Relaxed point defects in Ru2Si3 (Pbcn)

Each is one defect in a periodic cell, named by the atoms that it adds and removes. Nearby atoms may have rearranged, and its site needn't be the most stable one. Unless it was free, the lattice is the bulk crystal's, which may come from another functional.

One interstitial Ru atom (Ru33Si48, charge +4, atomic moments summing to 2 μB), loosely relaxed in r2SCAN:
81
Lattice="0 8.9462 -5.5363 0 8.9462 5.5363 11.0841 0 0" pbc="T T T"
Si 1.998 8.327 -5.045
Ru 2.667 10.665 -4.253
Ru 11.076 9.148 -4.163
Ru 5.533 9.621 -4.163
Ru 8.399 10.664 -4.074
Si 4.105 7.972 -3.347
Si 9.069 8.327 -3.281
Si 0.832 7.014 -3.052
Si 4.71 11.554 -3.087
Si 6.33 6.336 -2.509
Si 3.539 5.015 -2.318
Si 2.007 9.506 -2.287
Si 10.155 10.615 -2.287
Si 3.678 14.067 -2.264
Si 9.547 5.32 -2.215
Si 7.02 9.851 -2.216
Si 9.542 14.272 -2.173
Ru 2.798 2.784 -1.491
Ru 2.715 7.248 -1.466
Ru 2.834 11.755 -1.461
Ru 0.03 12.702 -1.484
Ru 5.501 4.09 -1.395
Ru 5.53 8.258 -1.4
Ru 0.001 8.579 -1.396
Ru 5.566 13.036 -1.396
Ru 8.232 2.809 -1.33
Ru 11.038 3.756 -1.306
Ru 8.337 7.253 -1.321
Ru 8.269 11.731 -1.299
Si 1.524 5.328 -0.617
Si 4.105 9.898 -0.594
Si 1.521 14.266 -0.575
Si 0.912 1.669 -0.503
Si 7.39 5.121 -0.527
Si 7.528 13.962 -0.472
Si 4.702 6.304 -0.357
Si 9.038 9.433 -0.428
Si 0.85 10.792 -0.319
Si 4.738 15.282 -0.282
Si 6.356 2.607 0.296
Si 10.249 7.143 0.306
Si 6.351 11.547 0.314
Si 10.236 15.96 0.262
Si 3.623 3.875 0.41
Si 9.292 3.932 0.468
Si 1.999 8.39 0.461
Si 3.549 12.834 0.493
Si 6.943 7.941 0.574
Si 9.641 12.436 0.558
Si 6.967 16.924 0.556
Ru 2.786 6.1 1.305
Ru 2.721 10.613 1.287
Ru 2.821 15.079 1.298
Ru 11.076 2.708 1.374
Ru 5.533 4.856 1.373
Ru 11.076 5.232 1.373
Ru 8.28 6.099 1.441
Ru 11.075 9.302 1.373
Ru 5.534 9.595 1.373
Ru 5.534 13.762 1.374
Ru 11.076 14.052 1.373
Ru 8.247 15.079 1.447
Ru 8.346 10.614 1.458
Si 4.121 7.944 2.172
Si 1.427 12.436 2.188
Si 1.776 3.933 2.279
Si 7.444 3.874 2.335
Si 9.066 8.39 2.284
Si 7.52 12.834 2.251
Si 0.817 7.143 2.441
Si 4.714 11.547 2.432
Si 6.365 6.305 3.102
Si 10.217 10.793 3.065
Si 2.027 9.434 3.173
Si 6.957 9.903 3.34
Ru 2.73 7.254 4.068
Ru 5.537 8.258 4.146
Ru 11.066 8.579 4.143
Ru 8.353 7.247 4.212
Si 9.059 9.506 5.031
Si 4.043 9.846 4.963

One interstitial Ru atom (Ru33Si48, charge -2), loosely relaxed in r2SCAN:
81
Lattice="0 8.9462 -5.5363 0 8.9462 5.5363 11.0841 0 0" pbc="T T T"
Si 7.077 8.072 -4.953
Si 2.031 8.353 -5.047
Ru 0.002 9.029 -4.153
Ru 5.546 9.619 -4.153
Ru 2.802 10.607 -4.244
Ru 8.285 10.606 -4.062
Si 4.011 8.074 -3.354
Si 9.057 8.353 -3.26
Si 0.829 7.055 -3.111
Si 4.731 11.573 -3.101
Si 6.337 6.318 -2.502
Si 3.504 4.996 -2.266
Si 1.936 9.523 -2.344
Si 10.231 10.668 -2.327
Si 9.695 5.464 -2.189
Si 7.002 9.824 -2.187
Si 3.62 14.02 -2.247
Ru 2.853 2.73 -1.49
Ru 2.719 7.257 -1.467
Ru 2.845 11.729 -1.465
Ru 0.011 3.789 -1.448
Ru 5.523 4.093 -1.384
Ru 5.526 8.231 -1.39
Ru 0.002 8.575 -1.358
Ru 5.565 13.039 -1.386
Ru 8.243 2.783 -1.304
Ru 8.339 7.259 -1.307
Ru 8.235 11.676 -1.279
Ru 11.077 12.735 -1.321
Si 1.287 5.553 -0.608
Si 4.075 9.852 -0.597
Si 1.394 14.409 -0.58
Si 7.467 5.074 -0.522
Si 9.058 9.462 -0.454
Si 7.584 13.942 -0.504
Si 0.858 1.722 -0.442
Si 4.702 6.275 -0.349
Si 0.842 10.788 -0.323
Si 4.751 15.263 -0.268
Si 6.358 2.628 0.331
Si 6.359 11.559 0.337
Si 10.259 16.001 0.341
Si 3.572 3.883 0.435
Si 10.225 7.183 0.366
Si 9.378 3.872 0.548
Si 2.013 8.4 0.458
Si 3.539 12.844 0.475
Si 6.959 7.947 0.589
Si 9.609 12.458 0.572
Ru 2.832 6.111 1.304
Ru 2.737 10.603 1.293
Ru 2.839 15.054 1.308
Ru 0.001 2.698 1.383
Ru 5.544 4.832 1.384
Ru 0.002 5.354 1.382
Ru 0.002 9.312 1.384
Ru 5.544 9.597 1.384
Ru 5.544 13.738 1.384
Ru 0.002 14.04 1.383
Ru 8.256 6.111 1.462
Ru 8.351 10.603 1.474
Ru 8.25 15.053 1.459
Si 1.709 3.87 2.219
Si 4.128 7.948 2.177
Si 1.477 12.456 2.195
Si 7.516 3.883 2.332
Si 9.075 8.4 2.308
Si 7.549 12.843 2.292
Si 0.864 7.183 2.399
Si 4.729 11.559 2.43
Si 6.387 6.275 3.115
Si 10.246 10.788 3.09
Si 2.031 9.462 3.221
Si 9.805 5.556 3.374
Si 7.013 9.852 3.364
Ru 2.75 7.259 4.073
Ru 0.003 8.575 4.124
Ru 8.37 7.257 4.233
Ru 5.562 8.23 4.157
Si 4.088 9.824 4.955
Si 9.153 9.523 5.111

One interstitial Ru atom (Ru33Si48, charge -4), loosely relaxed in r2SCAN:
81
Lattice="0 8.9462 -5.5363 0 8.9462 5.5363 11.0841 0 0" pbc="T T T"
Si 2.05 8.35 -5.069
Si 7.198 8.247 -4.936
Ru 2.738 10.562 -4.245
Ru 0.082 9.097 -4.115
Ru 5.468 9.603 -4.135
Ru 8.134 10.341 -3.862
Si 1.069 12.128 -3.468
Si 4.025 7.992 -3.346
Si 9.098 8.312 -3.19
Si 0.836 7.041 -3.101
Si 4.664 11.6 -3.149
Si 6.345 6.389 -2.55
Si 10.19 10.723 -2.469
Si 9.725 5.506 -2.352
Si 3.529 5.012 -2.262
Si 1.97 9.452 -2.305
Si 3.477 13.918 -2.298
Si 6.682 10.082 -2.077
Si 9.556 14.28 -2.115
Ru 0.021 3.791 -1.62
Ru 2.803 2.766 -1.481
Ru 2.705 7.223 -1.459
Ru 2.775 11.691 -1.488
Ru 8.259 2.854 -1.448
Ru 5.481 4.028 -1.4
Ru 5.509 8.235 -1.352
Ru 5.484 13.012 -1.374
Ru 8.374 7.171 -1.272
Ru 11.076 8.529 -1.344
Ru 8.204 11.744 -1.281
Ru 11.055 12.682 -1.337
Si 4.184 1.019 -0.595
Si 9.03 9.479 -0.573
Si 4.037 9.85 -0.584
Si 1.448 14.312 -0.643
Si 7.249 5.142 -0.473
Si 1.399 5.338 -0.514
Si 7.491 13.956 -0.482
Si 9.152 0.756 -0.406
Si 0.821 1.79 -0.385
Si 4.701 6.271 -0.31
Si 0.806 10.729 -0.338
Si 4.728 15.238 -0.329
Si 9.492 4.655 -0.073
Si 6.472 2.583 0.313
Si 10.232 16.057 0.329
Si 10.317 7.16 0.445
Si 6.341 11.586 0.356
Si 3.564 12.819 0.411
Si 3.482 3.891 0.507
Si 2.017 8.358 0.495
Si 7.122 8.135 0.571
Si 9.668 12.363 0.579
Ru 10.188 2.71 0.808
Ru 2.853 6.154 1.304
Ru 2.718 10.602 1.291
Ru 0.005 14.066 1.296
Ru 2.818 15.021 1.294
Ru 5.557 4.809 1.389
Ru 0.012 9.275 1.39
Ru 5.53 9.613 1.386
Ru 8.33 10.545 1.424
Ru 5.523 13.752 1.379
Ru 8.218 15.098 1.445
Ru 0.02 5.249 1.549
Ru 8.283 6.152 1.476
Si 7.672 3.802 2.144
Si 1.57 12.558 2.111
Si 4.149 7.94 2.199
Si 7.56 12.88 2.225
Si 9.095 8.387 2.359
Si 4.693 11.56 2.409
Si 0.862 7.138 2.485
Si 6.348 6.26 3.121
Si 10.239 10.748 3.063
Si 2.013 9.473 3.249
Si 6.995 9.912 3.385
Ru 2.722 7.236 4.07
Ru 8.333 7.228 4.238
Ru 5.544 8.248 4.16
Ru 11.061 8.604 4.156

One interstitial Ru atom (Ru33Si48, charge +3, atomic moments summing to 1 μB), loosely relaxed in r2SCAN:
81
Lattice="0 8.9462 -5.5363 0 8.9462 5.5363 11.0841 0 0" pbc="T T T"
Si 2.008 8.326 -5.045
Ru 2.7 10.651 -4.26
Ru 11.076 9.107 -4.163
Ru 5.533 9.621 -4.163
Ru 8.367 10.65 -4.067
Si 4.098 7.98 -3.351
Si 9.06 8.327 -3.28
Si 4.71 11.561 -3.095
Si 0.84 7.006 -3.042
Si 6.331 6.329 -2.496
Si 3.535 5.016 -2.312
Si 1.996 9.507 -2.303
Si 10.131 10.611 -2.292
Si 3.651 14.047 -2.273
Si 9.539 5.303 -2.207
Si 7.007 9.852 -2.21
Si 9.569 14.307 -2.194
Ru 2.813 2.781 -1.494
Ru 2.714 7.252 -1.467
Ru 2.823 11.765 -1.474
Ru 0.016 12.7 -1.489
Ru 5.509 4.094 -1.394
Ru 5.526 8.258 -1.398
Ru 11.079 8.584 -1.397
Ru 5.558 13.04 -1.396
Ru 8.244 2.82 -1.316
Ru 11.05 3.754 -1.3
Ru 8.334 7.252 -1.318
Ru 8.255 11.728 -1.297
Si 1.496 5.363 -0.596
Si 4.097 9.902 -0.599
Si 1.528 14.25 -0.584
Si 0.936 1.665 -0.498
Si 7.418 5.1 -0.519
Si 7.531 13.963 -0.478
Si 4.702 6.302 -0.354
Si 9.034 9.433 -0.422
Si 0.846 10.793 -0.331
Si 4.738 15.275 -0.294
Si 6.356 2.615 0.305
Si 10.239 7.156 0.317
Si 6.35 11.553 0.315
Si 10.228 15.952 0.252
Si 3.619 3.878 0.414
Si 9.344 3.907 0.531
Si 1.999 8.392 0.463
Si 3.552 12.833 0.484
Si 6.93 7.935 0.576
Si 9.636 12.442 0.552
Si 6.975 16.934 0.56
Ru 2.807 6.108 1.303
Ru 2.721 10.619 1.281
Ru 2.824 15.074 1.296
Ru 11.076 2.648 1.374
Ru 5.533 4.854 1.373
Ru 11.075 5.285 1.373
Ru 8.259 6.107 1.443
Ru 11.075 9.315 1.374
Ru 5.533 9.603 1.373
Ru 5.534 13.764 1.373
Ru 11.076 14.054 1.373
Ru 8.243 15.075 1.449
Ru 8.346 10.62 1.464
Si 1.723 3.909 2.216
Si 4.133 7.939 2.169
Si 1.431 12.442 2.194
Si 7.448 3.878 2.331
Si 9.064 8.393 2.282
Si 7.517 12.834 2.26
Si 0.827 7.155 2.43
Si 4.716 11.554 2.431
Si 6.365 6.303 3.099
Si 10.221 10.794 3.076
Si 2.031 9.433 3.168
Si 6.964 9.909 3.345
Ru 2.734 7.253 4.065
Ru 5.541 8.258 4.144
Ru 11.072 8.585 4.143
Ru 8.354 7.251 4.214
Si 9.071 9.507 5.047
Si 4.053 9.844 4.956

One interstitial Ru atom (Ru33Si48, charge +1, atomic moments summing to 0.9 μB), loosely relaxed in r2SCAN:
81
Lattice="0 8.9462 -5.5363 0 8.9462 5.5363 11.0841 0 0" pbc="T T T"
Si 2.035 8.342 -5.028
Ru 0.002 9.041 -4.153
Ru 5.545 9.624 -4.153
Ru 2.757 10.638 -4.241
Ru 8.331 10.638 -4.065
Si 4.084 8.008 -3.342
Si 9.052 8.342 -3.279
Si 0.83 7.039 -3.063
Si 4.728 11.568 -3.084
Si 6.34 6.329 -2.489
Si 10.179 10.611 -2.353
Si 3.535 5.018 -2.29
Si 1.985 9.51 -2.318
Si 3.657 14.049 -2.259
Si 9.584 5.35 -2.2
Si 7.016 9.851 -2.198
Si 9.596 14.326 -2.19
Ru 2.819 2.778 -1.472
Ru 2.726 7.254 -1.46
Ru 2.844 11.762 -1.463
Ru 0.034 12.717 -1.462
Ru 5.515 4.099 -1.383
Ru 5.537 8.256 -1.388
Ru 0.014 8.601 -1.361
Ru 5.574 13.045 -1.386
Ru 8.244 2.816 -1.307
Ru 11.055 3.77 -1.307
Ru 8.344 7.262 -1.313
Ru 8.27 11.724 -1.297
Si 1.494 5.378 -0.58
Si 4.087 9.882 -0.591
Si 1.505 14.295 -0.569
Si 7.432 5.103 -0.511
Si 7.554 13.964 -0.481
Si 0.909 1.664 -0.417
Si 9.064 9.463 -0.441
Si 4.713 6.31 -0.335
Si 0.856 10.798 -0.335
Si 4.748 15.275 -0.28
Si 6.361 2.622 0.314
Si 10.242 7.177 0.33
Si 6.363 11.562 0.325
Si 10.259 15.985 0.293
Si 3.615 3.883 0.44
Si 9.353 3.911 0.545
Si 1.992 8.399 0.46
Si 3.552 12.84 0.495
Si 6.98 7.989 0.583
Si 9.656 12.433 0.552
Si 7.002 16.951 0.572
Ru 2.827 6.127 1.316
Ru 2.734 10.617 1.299
Ru 2.84 15.069 1.309
Ru 0.002 2.714 1.383
Ru 5.544 4.855 1.383
Ru 0.002 5.331 1.383
Ru 0.002 9.339 1.384
Ru 5.544 9.615 1.384
Ru 5.544 13.76 1.383
Ru 0.002 14.044 1.383
Ru 8.262 6.127 1.451
Ru 8.355 10.617 1.467
Ru 8.249 15.068 1.457
Si 1.735 3.911 2.221
Si 4.107 7.989 2.184
Si 1.431 12.431 2.215
Si 7.474 3.883 2.327
Si 9.096 8.399 2.306
Si 7.537 12.839 2.272
Si 0.847 7.177 2.437
Si 4.726 11.563 2.442
Si 6.376 6.31 3.101
Si 10.232 10.798 3.102
Si 2.024 9.463 3.208
Si 7.002 9.88 3.358
Ru 2.744 7.261 4.08
Ru 11.074 8.601 4.128
Ru 8.362 7.255 4.226
Ru 5.551 8.256 4.155
Si 4.073 9.851 4.964
Si 9.104 9.51 5.085

One interstitial Ru atom (Ru33Si48, charge +5, atomic moments summing to 1 μB), loosely relaxed in r2SCAN:
81
Lattice="0 8.9462 -5.5363 0 8.9462 5.5363 11.0841 0 0" pbc="T T T"
Si 1.999 8.328 -5.04
Ru 2.668 10.663 -4.26
Ru 11.076 9.194 -4.163
Ru 5.533 9.622 -4.163
Ru 8.398 10.662 -4.067
Si 4.111 7.968 -3.35
Si 9.068 8.328 -3.286
Si 4.712 11.555 -3.089
Si 0.837 6.999 -3.046
Si 6.332 6.338 -2.505
Si 3.548 5.02 -2.324
Si 2.024 9.509 -2.278
Si 3.674 14.067 -2.266
Si 9.538 5.302 -2.206
Si 7.012 9.857 -2.213
Si 10.12 10.617 -2.25
Si 9.534 14.276 -2.169
Ru 2.808 2.791 -1.496
Ru 2.711 7.251 -1.468
Ru 2.828 11.76 -1.468
Ru 0.023 12.698 -1.513
Ru 5.507 4.092 -1.396
Ru 5.529 8.261 -1.4
Ru 11.081 8.58 -1.415
Ru 5.56 13.038 -1.394
Ru 8.239 2.814 -1.323
Ru 11.045 3.753 -1.277
Ru 8.341 7.251 -1.319
Ru 8.259 11.738 -1.294
Si 1.532 5.332 -0.621
Si 4.115 9.912 -0.594
Si 1.53 14.248 -0.584
Si 0.948 1.672 -0.54
Si 7.394 5.121 -0.525
Si 7.518 13.966 -0.466
Si 4.703 6.306 -0.359
Si 9.025 9.42 -0.413
Si 0.852 10.795 -0.319
Si 4.736 15.284 -0.285
Si 6.353 2.609 0.298
Si 10.253 7.139 0.304
Si 6.349 11.549 0.317
Si 10.23 15.944 0.256
Si 3.631 3.876 0.405
Si 9.285 3.922 0.492
Si 2.01 8.391 0.467
Si 3.555 12.835 0.486
Si 6.931 7.927 0.574
Si 9.625 12.451 0.559
Si 6.961 16.92 0.56
Ru 2.783 6.096 1.302
Ru 2.72 10.618 1.282
Ru 2.816 15.08 1.296
Ru 11.076 2.667 1.373
Ru 5.533 4.86 1.373
Ru 11.076 5.224 1.373
Ru 8.284 6.096 1.444
Ru 11.075 9.295 1.373
Ru 5.534 9.594 1.373
Ru 5.534 13.767 1.373
Ru 11.076 14.051 1.373
Ru 8.251 15.081 1.45
Ru 8.347 10.619 1.464
Si 4.134 7.93 2.172
Si 1.442 12.451 2.187
Si 1.782 3.923 2.254
Si 7.436 3.876 2.34
Si 9.055 8.392 2.279
Si 7.514 12.835 2.258
Si 0.813 7.14 2.443
Si 4.717 11.549 2.429
Si 6.364 6.306 3.104
Si 10.216 10.796 3.066
Si 2.04 9.42 3.159
Si 6.948 9.917 3.34
Ru 2.727 7.252 4.066
Ru 5.539 8.261 4.146
Ru 8.356 7.25 4.214
Ru 11.071 8.581 4.162
Si 9.042 9.509 5.023
Si 4.05 9.852 4.96

One interstitial Ru atom (Ru33Si48, charge -1, atomic moments summing to 1 μB), loosely relaxed in r2SCAN:
81
Lattice="0 8.9462 -5.5363 0 8.9462 5.5363 11.0841 0 0" pbc="T T T"
Si 7.073 8.074 -4.956
Si 2.032 8.349 -5.039
Ru 0.002 9.035 -4.153
Ru 5.543 9.623 -4.153
Ru 2.802 10.609 -4.24
Ru 8.287 10.609 -4.065
Si 4.015 8.074 -3.349
Si 9.057 8.349 -3.267
Si 0.821 7.051 -3.097
Si 4.734 11.574 -3.095
Si 6.335 6.329 -2.508
Si 10.199 10.642 -2.352
Si 3.518 5.005 -2.276
Si 1.949 9.52 -2.334
Si 9.642 5.408 -2.195
Si 7.002 9.832 -2.188
Si 3.635 14.032 -2.245
Ru 2.843 2.747 -1.482
Ru 2.72 7.254 -1.462
Ru 2.846 11.742 -1.466
Ru 11.077 3.783 -1.377
Ru 5.519 4.094 -1.383
Ru 5.527 8.24 -1.391
Ru 0.004 8.588 -1.357
Ru 0.011 12.73 -1.392
Ru 5.569 13.041 -1.386
Ru 8.242 2.796 -1.305
Ru 8.34 7.258 -1.311
Ru 8.245 11.692 -1.288
Si 1.376 5.485 -0.593
Si 4.082 9.869 -0.593
Si 1.447 14.354 -0.574
Si 7.454 5.086 -0.525
Si 7.571 13.951 -0.494
Si 0.889 1.696 -0.417
Si 4.705 6.284 -0.35
Si 9.058 9.462 -0.449
Si 0.845 10.794 -0.329
Si 4.753 15.275 -0.262
Si 6.354 2.628 0.326
Si 10.228 7.181 0.349
Si 6.361 11.558 0.334
Si 10.267 15.998 0.327
Si 3.591 3.882 0.439
Si 2.009 8.401 0.462
Si 3.543 12.842 0.482
Si 9.356 3.883 0.558
Si 6.948 7.942 0.584
Si 9.624 12.455 0.554
Ru 2.834 6.115 1.311
Ru 2.733 10.611 1.295
Ru 2.838 15.058 1.31
Ru 0.002 2.712 1.383
Ru 5.544 4.844 1.383
Ru 0.002 5.344 1.383
Ru 0.002 9.321 1.383
Ru 5.544 9.6 1.383
Ru 5.544 13.744 1.383
Ru 0.002 14.038 1.383
Ru 8.254 6.115 1.456
Ru 8.356 10.611 1.471
Ru 8.251 15.058 1.457
Si 1.732 3.883 2.208
Si 4.14 7.943 2.183
Si 1.464 12.454 2.212
Si 7.498 3.882 2.328
Si 9.08 8.401 2.305
Si 7.545 12.842 2.284
Si 0.86 7.181 2.418
Si 4.727 11.559 2.433
Si 6.384 6.284 3.117
Si 10.243 10.794 3.095
Si 2.03 9.462 3.215
Si 9.714 5.487 3.359
Si 7.006 9.869 3.359
Ru 2.749 7.258 4.077
Ru 0 8.589 4.124
Ru 8.368 7.254 4.229
Ru 5.561 8.241 4.158
Si 4.086 9.833 4.955
Si 9.139 9.521 5.101

One interstitial Ru atom (Ru33Si48, charge -3, atomic moments summing to 0.9 μB), loosely relaxed in r2SCAN:
81
Lattice="0 8.9462 -5.5363 0 8.9462 5.5363 11.0841 0 0" pbc="T T T"
Si 2.031 8.343 -5.074
Si 7.17 8.211 -4.961
Ru 2.734 10.55 -4.245
Ru 0.052 9.094 -4.125
Ru 5.46 9.585 -4.146
Ru 8.145 10.404 -4.004
Si 1.159 12.209 -3.451
Si 4.02 7.978 -3.349
Si 9.059 8.327 -3.232
Si 0.853 7.059 -3.115
Si 4.661 11.566 -3.129
Si 6.349 6.369 -2.548
Si 10.21 10.71 -2.44
Si 3.505 5.008 -2.255
Si 9.826 5.623 -2.303
Si 1.968 9.459 -2.3
Si 3.486 13.923 -2.295
Si 6.759 10.011 -2.132
Si 9.6 14.327 -2.127
Ru 0.032 3.811 -1.6
Ru 2.817 2.748 -1.477
Ru 2.702 7.245 -1.458
Ru 2.776 11.697 -1.489
Ru 5.476 4.059 -1.4
Ru 5.511 8.231 -1.367
Ru 11.064 8.532 -1.357
Ru 5.496 13.007 -1.391
Ru 8.178 2.763 -1.285
Ru 8.358 7.219 -1.288
Ru 8.209 11.721 -1.322
Ru 11.049 12.693 -1.343
Si 4.049 9.853 -0.59
Si 1.455 14.305 -0.638
Si 7.267 5.149 -0.472
Si 1.405 5.376 -0.528
Si 9.031 9.482 -0.539
Si 7.497 13.949 -0.489
Si 9.229 0.728 -0.408
Si 0.82 1.797 -0.397
Si 4.694 6.275 -0.318
Si 0.8 10.753 -0.327
Si 4.728 15.226 -0.319
Si 9.481 4.617 -0.057
Si 6.326 2.586 0.32
Si 10.24 16.038 0.315
Si 10.306 7.173 0.441
Si 6.352 11.576 0.35
Si 3.57 12.81 0.422
Si 3.47 3.88 0.508
Si 2.013 8.368 0.489
Si 7.091 8.107 0.577
Si 9.583 12.453 0.575
Ru 10.276 2.731 0.881
Ru 2.855 6.146 1.304
Ru 2.721 10.6 1.286
Ru 0.006 14.073 1.308
Ru 2.816 15.009 1.292
Ru 5.554 4.782 1.377
Ru 0 9.287 1.381
Ru 5.531 9.608 1.385
Ru 8.336 10.553 1.439
Ru 5.54 13.738 1.372
Ru 0.024 5.272 1.529
Ru 8.283 6.163 1.469
Ru 8.247 15.054 1.461
Si 1.569 12.554 2.119
Si 7.657 3.838 2.155
Si 4.127 7.955 2.19
Si 7.541 12.842 2.316
Si 9.095 8.395 2.364
Si 4.701 11.551 2.423
Si 0.873 7.146 2.472
Si 10.231 10.8 3.03
Si 6.351 6.251 3.113
Si 2.006 9.481 3.241
Si 6.999 9.851 3.377
Ru 2.73 7.241 4.071
Ru 11.07 8.598 4.142
Ru 8.334 7.218 4.242
Ru 5.538 8.22 4.155
Si 4.113 9.875 4.935

One interstitial Si atom (Ru32Si49, charge -2), relaxed in r2SCAN:
81
Lattice="0 8.9462 -5.5363 0 8.9462 5.5363 11.0841 0 0" pbc="T T T"
Si 7.032 8.046 -4.956
Si 2.059 8.433 -4.924
Ru 2.687 10.728 -4.267
Ru 5.535 9.617 -4.152
Ru 0.019 9.378 -4.148
Ru 8.376 10.611 -4.075
Si 4.314 7.767 -3.375
Si 9.113 8.388 -3.227
Si 0.836 7.181 -3.141
Si 4.698 11.569 -3.072
Si 1.093 12.098 -3.149
Si 6.424 6.292 -2.42
Si 3.424 14.051 -2.364
Si 2.015 9.521 -2.299
Si 10.191 10.743 -2.343
Si 3.506 5.034 -2.223
Si 9.712 5.468 -2.18
Si 7.016 9.888 -2.192
Si 9.515 14.257 -2.093
Ru 2.749 7.327 -1.553
Ru 2.826 2.719 -1.511
Ru 0.079 3.746 -1.548
Ru 2.809 11.749 -1.471
Ru 5.574 4.1 -1.407
Ru 5.576 8.261 -1.391
Ru 11.035 8.65 -1.409
Ru 5.494 13.081 -1.395
Ru 8.283 2.807 -1.307
Ru 8.361 7.264 -1.283
Ru 8.246 11.766 -1.279
Ru 11.051 12.711 -1.24
Si 0.859 6.025 -0.678
Si 3.998 9.775 -0.613
Si 1.512 14.368 -0.622
Si 0.771 1.729 -0.502
Si 7.586 5.036 -0.465
Si 4.737 6.297 -0.374
Si 9.042 9.459 -0.436
Si 7.476 13.987 -0.44
Si 4.705 15.22 -0.37
Si 0.835 10.752 -0.284
Si 6.4 2.598 0.298
Si 1.572 4.002 0.263
Si 6.334 11.557 0.3
Si 10.268 16.065 0.294
Si 3.856 3.792 0.369
Si 10.254 7.117 0.443
Si 3.6 12.856 0.445
Si 2.093 8.323 0.511
Si 9.701 3.6 0.552
Si 6.925 7.906 0.602
Si 9.592 12.54 0.655
Ru 2.862 6.009 1.039
Ru 2.74 10.644 1.277
Ru 2.828 15.048 1.325
Ru 5.631 4.858 1.365
Ru 0.048 9.229 1.379
Ru 5.536 9.6 1.376
Ru 5.571 13.801 1.382
Ru 0.014 14.163 1.363
Ru 8.276 6.152 1.5
Ru 8.369 10.632 1.476
Ru 8.285 15.107 1.465
Ru 0.008 5.145 1.686
Si 1.607 12.622 2.104
Si 4.033 7.892 2.181
Si 7.573 3.896 2.269
Si 9.096 8.392 2.321
Si 7.554 12.861 2.281
Si 4.739 11.566 2.414
Si 0.998 7.076 2.536
Si 10.266 10.767 3.017
Si 6.367 6.307 3.113
Si 2.011 9.452 3.175
Si 6.955 9.915 3.335
Ru 2.757 7.398 4.229
Ru 5.555 8.252 4.156
Ru 11.074 8.606 4.162
Ru 8.355 7.263 4.254
Si 9.07 9.523 5.028
Si 3.931 9.689 4.966

Ru in place of one Si atom (Ru33Si47, charge +2), loosely relaxed in r2SCAN:
80
Lattice="0 8.9462 -5.5363 0 8.9462 5.5363 11.0841 0 0" pbc="T T T"
Si 2.045 8.334 -5.101
Ru 2.847 10.475 -4.262
Ru 5.617 9.619 -4.172
Ru 0.093 9.335 -4.119
Ru 8.417 10.648 -4.069
Si 4.031 8.111 -3.372
Si 9.141 8.377 -3.263
Si 0.827 7.122 -3.086
Si 4.744 11.555 -3.113
Si 6.361 6.336 -2.475
Si 10.282 10.769 -2.372
Si 3.558 5.056 -2.268
Si 1.952 9.54 -2.274
Si 3.489 13.943 -2.35
Si 9.595 5.335 -2.179
Si 7.081 9.823 -2.206
Si 9.532 14.267 -2.126
Ru 2.866 2.793 -1.454
Ru 2.737 7.302 -1.471
Ru 2.737 11.75 -1.535
Ru 5.561 4.119 -1.407
Ru 5.55 8.274 -1.401
Ru 5.507 13.046 -1.399
Ru 8.297 2.823 -1.292
Ru 0.047 3.814 -1.254
Ru 8.371 7.272 -1.305
Ru 11.081 8.594 -1.348
Ru 8.271 11.744 -1.297
Ru 0.013 12.748 -1.328
Si 1.388 5.584 -0.556
Si 4.068 9.886 -0.603
Si 1.554 14.275 -0.587
Si 7.496 5.084 -0.5
Si 7.497 13.972 -0.455
Si 0.9 1.757 -0.392
Si 9.078 9.5 -0.449
Si 4.712 15.255 -0.352
Si 4.72 6.316 -0.344
Si 0.805 10.81 -0.243
Si 6.388 2.647 0.317
Si 6.376 11.569 0.304
Si 10.292 16.022 0.294
Si 10.258 7.134 0.366
Si 3.584 12.84 0.43
Si 2.014 8.415 0.483
Si 9.447 3.758 0.607
Si 3.437 3.914 0.56
Si 6.993 7.988 0.573
Si 9.606 12.537 0.587
Si 6.97 16.865 0.574
Ru 2.835 6.193 1.284
Ru 2.739 10.646 1.289
Ru 2.829 15.082 1.298
Ru 5.536 4.818 1.364
Ru 0.007 9.308 1.421
Ru 5.559 9.631 1.37
Ru 5.559 13.788 1.358
Ru 0.018 14.106 1.421
Ru 0.009 5.182 1.467
Ru 8.294 6.115 1.467
Ru 8.38 10.64 1.476
Ru 8.294 15.083 1.463
Ru 0.917 3.002 1.833
Si 4.122 8.002 2.176
Si 1.551 12.571 2.226
Si 7.484 3.875 2.316
Si 9.077 8.406 2.313
Si 7.522 12.849 2.296
Si 4.739 11.594 2.417
Si 0.845 7.159 2.453
Si 6.361 6.29 3.084
Si 10.292 10.835 3.108
Si 2.053 9.491 3.231
Si 6.997 9.921 3.342
Ru 2.735 7.247 4.047
Ru 5.573 8.258 4.127
Ru 8.368 7.252 4.232
Ru 0.015 8.619 4.181
Si 4.217 9.948 4.909
Si 9.065 9.501 5.046
